Relaxed structures from a DFT study of the reaction As2(g) → As2* (adsorption of a growth species) on H-covered InP(001)-2×2

They can include metastable forms and reference structures, such as a clean host or a free molecule. Learned potentials proposed many of the starting structures, and made any amorphous part.

A slab (H16In24P32), relaxed in r2SCAN+rVV10 with the first 28 atoms held:
72
Lattice="11.7716 0 0 0 11.7716 0 0 0 25" pbc="T T F"
H 0.703 0.703 6
H 6.588 0.703 6
H 2.24 2.24 6
H 8.126 2.24 6
H 5.183 5.183 6
H 11.069 5.183 6
H 0.703 6.588 6
H 6.588 6.588 6
H 2.24 8.126 6
H 8.126 8.126 6
H 5.183 11.069 6
H 11.069 11.069 6
P 1.472 1.472 6.929
P 7.357 1.472 6.929
P 4.414 4.414 6.929
P 10.3 4.414 6.929
P 1.472 7.357 6.929
P 7.357 7.357 6.929
P 4.414 10.3 6.929
P 10.3 10.3 6.929
In 2.943 0 8.4
In 8.829 0 8.4
In 0 2.943 8.4
In 5.886 2.943 8.4
In 2.943 5.886 8.4
In 8.829 5.886 8.4
In 0 8.829 8.4
In 5.886 8.829 8.4
P 4.467 1.45 9.88
P 10.234 1.565 9.876
P 7.451 4.347 9.863
P 1.45 4.467 9.867
P 10.353 7.336 9.88
P 4.348 7.451 9.876
P 1.565 10.233 9.863
P 7.336 10.353 9.867
In 0.037 0.024 11.135
In 5.923 5.91 11.135
In 3 3.012 11.214
In 8.885 8.898 11.214
In 5.932 0.027 11.487
In 8.887 3.02 11.536
In 0.046 5.912 11.487
In 3.001 8.905 11.536
P 1.505 1.502 12.539
P 7.391 7.388 12.539
P 4.476 4.474 12.583
P 10.362 10.36 12.583
P 7.402 1.514 13.064
P 10.36 4.471 13.097
P 1.516 7.399 13.064
P 4.475 10.357 13.097
In 2.914 0.303 14.276
In 0.121 2.727 14.276
In 5.69 3.052 14.287
In 3.241 5.876 14.288
In 8.8 6.189 14.276
In 6.006 8.613 14.276
In 11.576 8.938 14.287
In 9.127 11.762 14.288
P 2.272 3.709 15.441
P 8.158 9.595 15.442
P 6.653 5.214 15.46
P 0.767 11.1 15.46
P 10.979 0.893 15.821
P 3.831 2.146 15.805
P 5.093 6.779 15.821
P 9.716 8.031 15.805
H 1.931 4.031 16.777
H 6.99 4.893 16.796
H 7.816 9.917 16.777
H 1.104 10.779 16.796

A slab (As2H16In24P32), relaxed in r2SCAN+rVV10 with the first 28 atoms held:
74
Lattice="11.7716 0 0 0 11.7716 0 0 0 25" pbc="T T F"
H 0.703 0.703 6
H 6.588 0.703 6
H 2.24 2.24 6
H 8.126 2.24 6
H 5.183 5.183 6
H 11.069 5.183 6
H 0.703 6.588 6
H 6.588 6.588 6
H 2.24 8.126 6
H 8.126 8.126 6
H 5.183 11.069 6
H 11.069 11.069 6
P 1.472 1.472 6.929
P 7.357 1.472 6.929
P 4.414 4.414 6.929
P 10.3 4.414 6.929
P 1.472 7.357 6.929
P 7.357 7.357 6.929
P 4.414 10.3 6.929
P 10.3 10.3 6.929
In 2.943 0 8.4
In 8.829 0 8.4
In 0 2.943 8.4
In 5.886 2.943 8.4
In 2.943 5.886 8.4
In 8.829 5.886 8.4
In 0 8.829 8.4
In 5.886 8.829 8.4
P 4.448 1.464 9.88
P 10.245 1.561 9.855
P 7.426 4.371 9.854
P 1.472 4.458 9.886
P 10.35 7.336 9.881
P 4.354 7.436 9.889
P 1.568 10.235 9.864
P 7.335 10.35 9.861
In 0.035 0.025 11.129
In 5.876 5.869 11.197
In 8.877 8.896 11.216
In 3.051 3.052 11.271
In 5.931 0.048 11.459
In 8.882 3.025 11.469
In 0.05 5.913 11.479
In 3.005 8.905 11.53
P 1.452 1.566 12.536
P 7.339 7.423 12.542
P 10.383 10.338 12.582
P 4.613 4.336 12.734
P 7.459 1.498 12.968
P 10.297 4.497 13.057
P 1.537 7.387 13.058
P 4.465 10.39 13.096
In 2.781 0.233 14.213
In 11.744 2.724 14.256
In 3.277 5.854 14.258
In 8.76 6.221 14.255
In 5.978 8.641 14.311
In 11.57 8.897 14.284
In 9.093 11.737 14.254
In 5.992 2.952 14.58
P 2.019 3.834 15.451
P 8.151 9.592 15.455
P 0.704 11.085 15.475
P 3.649 2.295 15.564
P 6.66 5.302 15.554
P 10.916 0.876 15.823
P 9.706 8.022 15.806
P 5.046 6.811 15.855
As 6.578 1.405 16.849
H 1.792 4.073 16.828
H 7.843 9.95 16.788
H 1.097 10.813 16.807
H 7.056 5.086 16.895
As 4.466 1.466 17.589

A slab (As2H16In24P32), relaxed in r2SCAN+rVV10 with the first 28 atoms held:
74
Lattice="11.7716 0 0 0 11.7716 0 0 0 25" pbc="T T F"
H 0.703 0.703 6
H 6.588 0.703 6
H 2.24 2.24 6
H 8.126 2.24 6
H 5.183 5.183 6
H 11.069 5.183 6
H 0.703 6.588 6
H 6.588 6.588 6
H 2.24 8.126 6
H 8.126 8.126 6
H 5.183 11.069 6
H 11.069 11.069 6
P 1.472 1.472 6.929
P 7.357 1.472 6.929
P 4.414 4.414 6.929
P 10.3 4.414 6.929
P 1.472 7.357 6.929
P 7.357 7.357 6.929
P 4.414 10.3 6.929
P 10.3 10.3 6.929
In 2.943 0 8.4
In 8.829 0 8.4
In 0 2.943 8.4
In 5.886 2.943 8.4
In 2.943 5.886 8.4
In 8.829 5.886 8.4
In 0 8.829 8.4
In 5.886 8.829 8.4
P 4.468 1.453 9.881
P 10.237 1.554 9.855
P 7.426 4.372 9.855
P 1.452 4.468 9.862
P 4.365 7.444 9.891
P 10.342 7.353 9.881
P 1.563 10.231 9.865
P 7.346 10.332 9.885
In 0.033 0.025 11.129
In 3.004 3.021 11.216
In 5.967 5.957 11.199
In 8.847 8.846 11.272
In 5.932 0.021 11.481
In 8.881 3.026 11.469
In 0.026 5.913 11.46
In 3.004 8.903 11.53
P 1.527 1.483 12.537
P 4.442 4.528 12.586
P 10.296 10.415 12.582
P 7.53 7.253 12.695
P 7.376 1.578 13.024
P 10.376 4.416 13.006
P 1.487 7.409 13.064
P 4.488 10.337 13.093
In 0.147 2.76 14.243
In 11.646 9.07 14.225
In 9.13 0.142 14.271
In 2.953 0.31 14.271
In 5.657 3.09 14.266
In 3.214 5.904 14.325
In 6.031 8.579 14.25
In 8.9 5.89 14.581
P 2.275 3.716 15.456
P 8.033 9.849 15.455
P 0.781 11.162 15.474
P 6.563 5.206 15.558
P 9.574 8.216 15.572
P 10.998 0.957 15.824
P 3.839 2.155 15.806
P 5.062 6.827 15.856
H 1.896 4.004 16.788
H 7.773 10.051 16.832
H 1.075 10.788 16.806
H 6.795 4.826 16.901
As 10.44 5.282 16.861
As 10.389 7.389 17.605

A slab (As2H16In24P32), relaxed in r2SCAN+rVV10 with the first 28 atoms held:
74
Lattice="11.7716 0 0 0 11.7716 0 0 0 25" pbc="T T F"
H 0.703 0.703 6
H 6.588 0.703 6
H 2.24 2.24 6
H 8.126 2.24 6
H 5.183 5.183 6
H 11.069 5.183 6
H 0.703 6.588 6
H 6.588 6.588 6
H 2.24 8.126 6
H 8.126 8.126 6
H 5.183 11.069 6
H 11.069 11.069 6
P 1.472 1.472 6.929
P 7.357 1.472 6.929
P 4.414 4.414 6.929
P 10.3 4.414 6.929
P 1.472 7.357 6.929
P 7.357 7.357 6.929
P 4.414 10.3 6.929
P 10.3 10.3 6.929
In 2.943 0 8.4
In 8.829 0 8.4
In 0 2.943 8.4
In 5.886 2.943 8.4
In 2.943 5.886 8.4
In 8.829 5.886 8.4
In 0 8.829 8.4
In 5.886 8.829 8.4
P 1.578 10.218 9.843
P 4.451 1.484 9.876
P 10.224 1.574 9.865
P 1.486 4.445 9.865
P 7.414 4.386 9.899
P 4.382 7.418 9.887
P 10.318 7.351 9.873
P 7.355 10.317 9.863
In 0.041 0.017 11.083
In 3.064 3.07 11.285
In 5.913 5.924 11.273
In 8.83 8.837 11.284
In 5.933 0.03 11.403
In 0.034 5.904 11.4
In 8.873 3.031 11.522
In 3.023 8.882 11.495
P 1.516 1.492 12.481
P 10.37 10.353 12.53
P 7.341 7.404 12.745
P 4.461 4.531 12.786
P 7.401 1.464 13.001
P 10.408 4.467 13.037
P 1.462 7.413 12.964
P 4.459 10.402 13.005
In 9.18 0.016 14.221
In 2.894 0.277 14.223
In 0.097 2.669 14.204
In 11.598 8.954 14.235
In 5.717 2.922 14.338
In 8.928 6.157 14.335
In 2.899 5.823 14.396
In 6.062 8.942 14.396
P 0.757 11.107 15.431
P 2.204 3.513 15.47
P 5.702 6.161 15.501
P 8.355 9.662 15.478
P 7.238 4.625 15.685
P 10.973 0.9 15.796
P 3.817 2.033 15.823
P 9.829 8.043 15.829
H 1.829 3.811 16.8
As 3.837 6.284 16.845
H 8.038 10.016 16.81
H 1.102 10.782 16.764
As 5.582 8.024 16.851
H 7.573 4.302 17.027

A slab (As2H16In24P32), relaxed in r2SCAN+rVV10 with the first 28 atoms held:
74
Lattice="11.7716 0 0 0 11.7716 0 0 0 25" pbc="T T F"
H 0.703 0.703 6
H 6.588 0.703 6
H 2.24 2.24 6
H 8.126 2.24 6
H 5.183 5.183 6
H 11.069 5.183 6
H 0.703 6.588 6
H 6.588 6.588 6
H 2.24 8.126 6
H 8.126 8.126 6
H 5.183 11.069 6
H 11.069 11.069 6
P 1.472 1.472 6.929
P 7.357 1.472 6.929
P 4.414 4.414 6.929
P 10.3 4.414 6.929
P 1.472 7.357 6.929
P 7.357 7.357 6.929
P 4.414 10.3 6.929
P 10.3 10.3 6.929
In 2.943 0 8.4
In 8.829 0 8.4
In 0 2.943 8.4
In 5.886 2.943 8.4
In 2.943 5.886 8.4
In 8.829 5.886 8.4
In 0 8.829 8.4
In 5.886 8.829 8.4
P 1.438 4.478 9.848
P 4.476 1.442 9.87
P 10.247 1.535 9.871
P 7.433 4.381 9.863
P 4.381 7.437 9.872
P 10.32 7.369 9.889
P 1.533 10.251 9.861
P 7.374 10.316 9.902
In 2.996 3.018 11.167
In 5.978 5.973 11.207
In 11.747 11.742 11.207
In 8.899 8.886 11.344
In 0.024 5.935 11.439
In 5.946 0.015 11.471
In 8.885 3.018 11.464
In 3.01 8.912 11.46
P 1.496 1.514 12.49
P 4.467 4.482 12.535
P 7.445 7.372 12.737
P 10.382 10.305 12.779
P 7.402 1.559 13.008
P 10.379 4.434 13.011
P 1.563 7.381 12.969
P 4.429 10.361 13.042
In 2.935 0.358 14.21
In 0.139 2.755 14.229
In 5.639 3.029 14.224
In 3.215 5.858 14.241
In 9.101 0.113 14.341
In 5.884 8.642 14.334
In 8.746 5.866 14.403
In 0.14 8.988 14.401
P 2.286 3.696 15.42
P 6.456 5.151 15.5
P 9.131 8.62 15.493
P 0.831 11.296 15.495
P 7.596 10.158 15.673
P 10.99 1.007 15.842
P 3.843 2.133 15.784
P 4.978 6.769 15.845
H 1.939 4.023 16.752
H 6.766 4.797 16.833
H 1.203 11.002 16.827
As 9.243 6.771 16.865
As 10.984 8.51 16.854
H 7.279 10.464 17.023

A slab (As2H16In24P32), relaxed in r2SCAN+rVV10 with the first 28 atoms held:
74
Lattice="11.7716 0 0 0 11.7716 0 0 0 25" pbc="T T F"
H 0.703 0.703 6
H 6.588 0.703 6
H 2.24 2.24 6
H 8.126 2.24 6
H 5.183 5.183 6
H 11.069 5.183 6
H 0.703 6.588 6
H 6.588 6.588 6
H 2.24 8.126 6
H 8.126 8.126 6
H 5.183 11.069 6
H 11.069 11.069 6
P 1.472 1.472 6.929
P 7.357 1.472 6.929
P 4.414 4.414 6.929
P 10.3 4.414 6.929
P 1.472 7.357 6.929
P 7.357 7.357 6.929
P 4.414 10.3 6.929
P 10.3 10.3 6.929
In 2.943 0 8.4
In 8.829 0 8.4
In 0 2.943 8.4
In 5.886 2.943 8.4
In 2.943 5.886 8.4
In 8.829 5.886 8.4
In 0 8.829 8.4
In 5.886 8.829 8.4
P 4.46 1.462 9.858
P 10.234 1.562 9.877
P 7.441 4.368 9.881
P 1.452 4.47 9.869
P 10.337 7.343 9.895
P 4.36 7.434 9.878
P 1.564 10.229 9.858
P 7.36 10.327 9.857
In 0.032 0.013 11.135
In 3.001 3.012 11.21
In 5.962 5.961 11.195
In 8.84 8.851 11.275
In 5.934 0.02 11.412
In 8.886 3.024 11.531
In 0.041 5.915 11.48
In 3.021 8.903 11.515
P 1.481 1.521 12.535
P 4.541 4.416 12.585
P 10.395 10.304 12.583
P 7.249 7.522 12.695
P 7.426 1.447 13.018
P 4.46 10.419 13.004
P 10.346 4.492 13.092
P 1.544 7.389 13.066
In 2.885 0.271 14.242
In 3.174 5.745 14.227
In 8.77 6.219 14.25
In 0.081 2.721 14.271
In 5.688 2.896 14.27
In 11.599 8.908 14.325
In 9.158 11.724 14.262
In 5.903 8.914 14.577
P 2.258 3.646 15.455
P 6.781 4.949 15.47
P 8.242 9.605 15.539
P 0.762 11.092 15.471
P 5.242 6.587 15.591
P 10.968 0.883 15.819
P 3.81 2.08 15.809
P 9.74 7.983 15.839
H 1.958 4.02 16.786
H 7.048 4.745 16.846
As 4.343 9.513 16.845
H 1.136 10.806 16.805
H 8.008 9.989 16.88
As 4.411 7.414 17.612

A slab (As2H16In24P32), relaxed in r2SCAN+rVV10 with the first 28 atoms held:
74
Lattice="11.7716 0 0 0 11.7716 0 0 0 25" pbc="T T F"
H 0.703 0.703 6
H 6.588 0.703 6
H 2.24 2.24 6
H 8.126 2.24 6
H 5.183 5.183 6
H 11.069 5.183 6
H 0.703 6.588 6
H 6.588 6.588 6
H 2.24 8.126 6
H 8.126 8.126 6
H 5.183 11.069 6
H 11.069 11.069 6
P 1.472 1.472 6.929
P 7.357 1.472 6.929
P 4.414 4.414 6.929
P 10.3 4.414 6.929
P 1.472 7.357 6.929
P 7.357 7.357 6.929
P 4.414 10.3 6.929
P 10.3 10.3 6.929
In 2.943 0 8.4
In 8.829 0 8.4
In 0 2.943 8.4
In 5.886 2.943 8.4
In 2.943 5.886 8.4
In 8.829 5.886 8.4
In 0 8.829 8.4
In 5.886 8.829 8.4
P 4.464 1.451 9.881
P 10.24 1.551 9.89
P 7.454 4.35 9.864
P 1.449 4.464 9.861
P 4.359 7.446 9.855
P 10.334 7.35 9.88
P 1.54 10.257 9.854
P 7.357 10.343 9.886
In 5.92 5.911 11.129
In 2.992 3.01 11.216
In 11.762 11.755 11.197
In 8.937 8.938 11.271
In 5.936 0.027 11.479
In 8.891 3.019 11.531
In 0.046 5.934 11.458
In 2.996 8.911 11.469
P 1.453 1.537 12.542
P 7.337 7.452 12.536
P 4.497 4.452 12.582
P 10.499 10.222 12.734
P 1.573 7.384 12.968
P 7.423 1.501 13.058
P 10.352 4.504 13.097
P 4.41 10.383 13.057
In 8.666 6.119 14.213
In 2.874 0.335 14.255
In 0.092 2.754 14.311
In 5.684 3.011 14.284
In 3.207 5.851 14.254
In 5.857 8.61 14.256
In 9.163 11.74 14.258
In 0.106 8.837 14.581
P 2.266 3.706 15.455
P 6.59 5.199 15.475
P 7.903 9.721 15.452
P 9.534 8.181 15.563
P 0.774 11.188 15.555
P 3.82 2.136 15.806
P 5.029 6.762 15.824
P 10.931 0.925 15.855
H 1.957 4.065 16.788
H 6.983 4.928 16.807
As 0.691 7.29 16.849
H 7.676 9.958 16.829
H 1.171 10.973 16.896
As 10.35 7.349 17.587

A slab (As2H16In24P32), relaxed in r2SCAN+rVV10 with the first 28 atoms held:
74
Lattice="11.7716 0 0 0 11.7716 0 0 0 25" pbc="T T F"
H 0.703 0.703 6
H 6.588 0.703 6
H 2.24 2.24 6
H 8.126 2.24 6
H 5.183 5.183 6
H 11.069 5.183 6
H 0.703 6.588 6
H 6.588 6.588 6
H 2.24 8.126 6
H 8.126 8.126 6
H 5.183 11.069 6
H 11.069 11.069 6
P 1.472 1.472 6.929
P 7.357 1.472 6.929
P 4.414 4.414 6.929
P 10.3 4.414 6.929
P 1.472 7.357 6.929
P 7.357 7.357 6.929
P 4.414 10.3 6.929
P 10.3 10.3 6.929
In 2.943 0 8.4
In 8.829 0 8.4
In 0 2.943 8.4
In 5.886 2.943 8.4
In 2.943 5.886 8.4
In 8.829 5.886 8.4
In 0 8.829 8.4
In 5.886 8.829 8.4
P 4.452 1.456 9.896
P 10.245 1.548 9.878
P 7.45 4.343 9.859
P 1.475 4.44 9.857
P 10.345 7.349 9.858
P 4.347 7.448 9.877
P 1.555 10.255 9.882
P 7.338 10.356 9.869
In 5.918 5.899 11.135
In 0.074 0.075 11.195
In 8.887 8.897 11.211
In 2.954 2.964 11.275
In 0.047 5.905 11.409
In 5.929 0.029 11.481
In 8.907 3.018 11.515
In 3.001 8.911 11.53
P 7.367 7.406 12.536
P 4.509 4.417 12.582
P 10.427 10.301 12.587
P 1.362 1.636 12.694
P 10.346 4.533 13.001
P 1.539 7.332 13.015
P 7.433 1.503 13.07
P 4.461 10.379 13.092
In 2.881 0.332 14.249
In 8.77 6.153 14.244
In 9.063 11.629 14.232
In 5.71 3.021 14.325
In 3.272 5.839 14.258
In 5.966 8.607 14.271
In 11.572 8.776 14.269
In 0.015 3.027 14.575
P 2.351 3.722 15.537
P 6.645 5.206 15.471
P 8.143 9.53 15.457
P 0.898 10.828 15.473
P 11.134 0.699 15.591
P 3.848 2.099 15.837
P 5.079 6.769 15.817
P 9.695 7.964 15.81
As 10.213 3.62 16.834
H 7.02 4.921 16.805
H 7.844 9.902 16.789
H 1.164 10.628 16.85
H 2.117 4.105 16.878
As 10.29 1.524 17.609

A slab (As2H16In24P32), relaxed in r2SCAN+rVV10 with the first 28 atoms held:
74
Lattice="11.7716 0 0 0 11.7716 0 0 0 25" pbc="T T F"
H 0.703 0.703 6
H 6.588 0.703 6
H 2.24 2.24 6
H 8.126 2.24 6
H 5.183 5.183 6
H 11.069 5.183 6
H 0.703 6.588 6
H 6.588 6.588 6
H 2.24 8.126 6
H 8.126 8.126 6
H 5.183 11.069 6
H 11.069 11.069 6
P 1.472 1.472 6.929
P 7.357 1.472 6.929
P 4.414 4.414 6.929
P 10.3 4.414 6.929
P 1.472 7.357 6.929
P 7.357 7.357 6.929
P 4.414 10.3 6.929
P 10.3 10.3 6.929
In 2.943 0 8.4
In 8.829 0 8.4
In 0 2.943 8.4
In 5.886 2.943 8.4
In 2.943 5.886 8.4
In 8.829 5.886 8.4
In 0 8.829 8.4
In 5.886 8.829 8.4
P 4.467 1.449 9.879
P 10.234 1.566 9.875
P 7.45 4.348 9.863
P 1.447 4.469 9.866
P 10.353 7.337 9.881
P 4.348 7.45 9.877
P 1.568 10.23 9.861
P 7.337 10.351 9.867
In 0.039 0.024 11.128
In 5.921 5.909 11.136
In 2.997 3.012 11.209
In 8.887 8.898 11.217
In 5.931 0.024 11.486
In 8.887 3.022 11.536
In 0.046 5.916 11.489
In 3.001 8.902 11.539
P 1.505 1.501 12.538
P 7.391 7.387 12.54
P 4.47 4.473 12.581
P 10.368 10.363 12.58
P 7.402 1.514 13.062
P 10.362 4.474 13.098
P 1.516 7.399 13.075
P 4.473 10.354 13.098
In 9.138 0.001 14.284
In 2.914 0.303 14.276
In 0.121 2.727 14.276
In 5.68 3.043 14.283
In 3.235 5.863 14.299
In 8.786 6.176 14.28
In 6.019 8.623 14.279
In 11.584 8.953 14.297
P 8.154 9.615 15.43
P 2.271 3.7 15.451
P 6.656 5.193 15.451
P 0.769 11.109 15.469
P 10.979 0.9 15.828
P 3.831 2.139 15.811
P 5.12 6.766 15.823
P 9.689 8.046 15.803
H 1.93 4.021 16.786
H 7.018 4.905 16.792
H 7.783 9.896 16.772
H 1.105 10.789 16.806
As 8.377 6.931 18.402
As 6.495 7.904 18.416
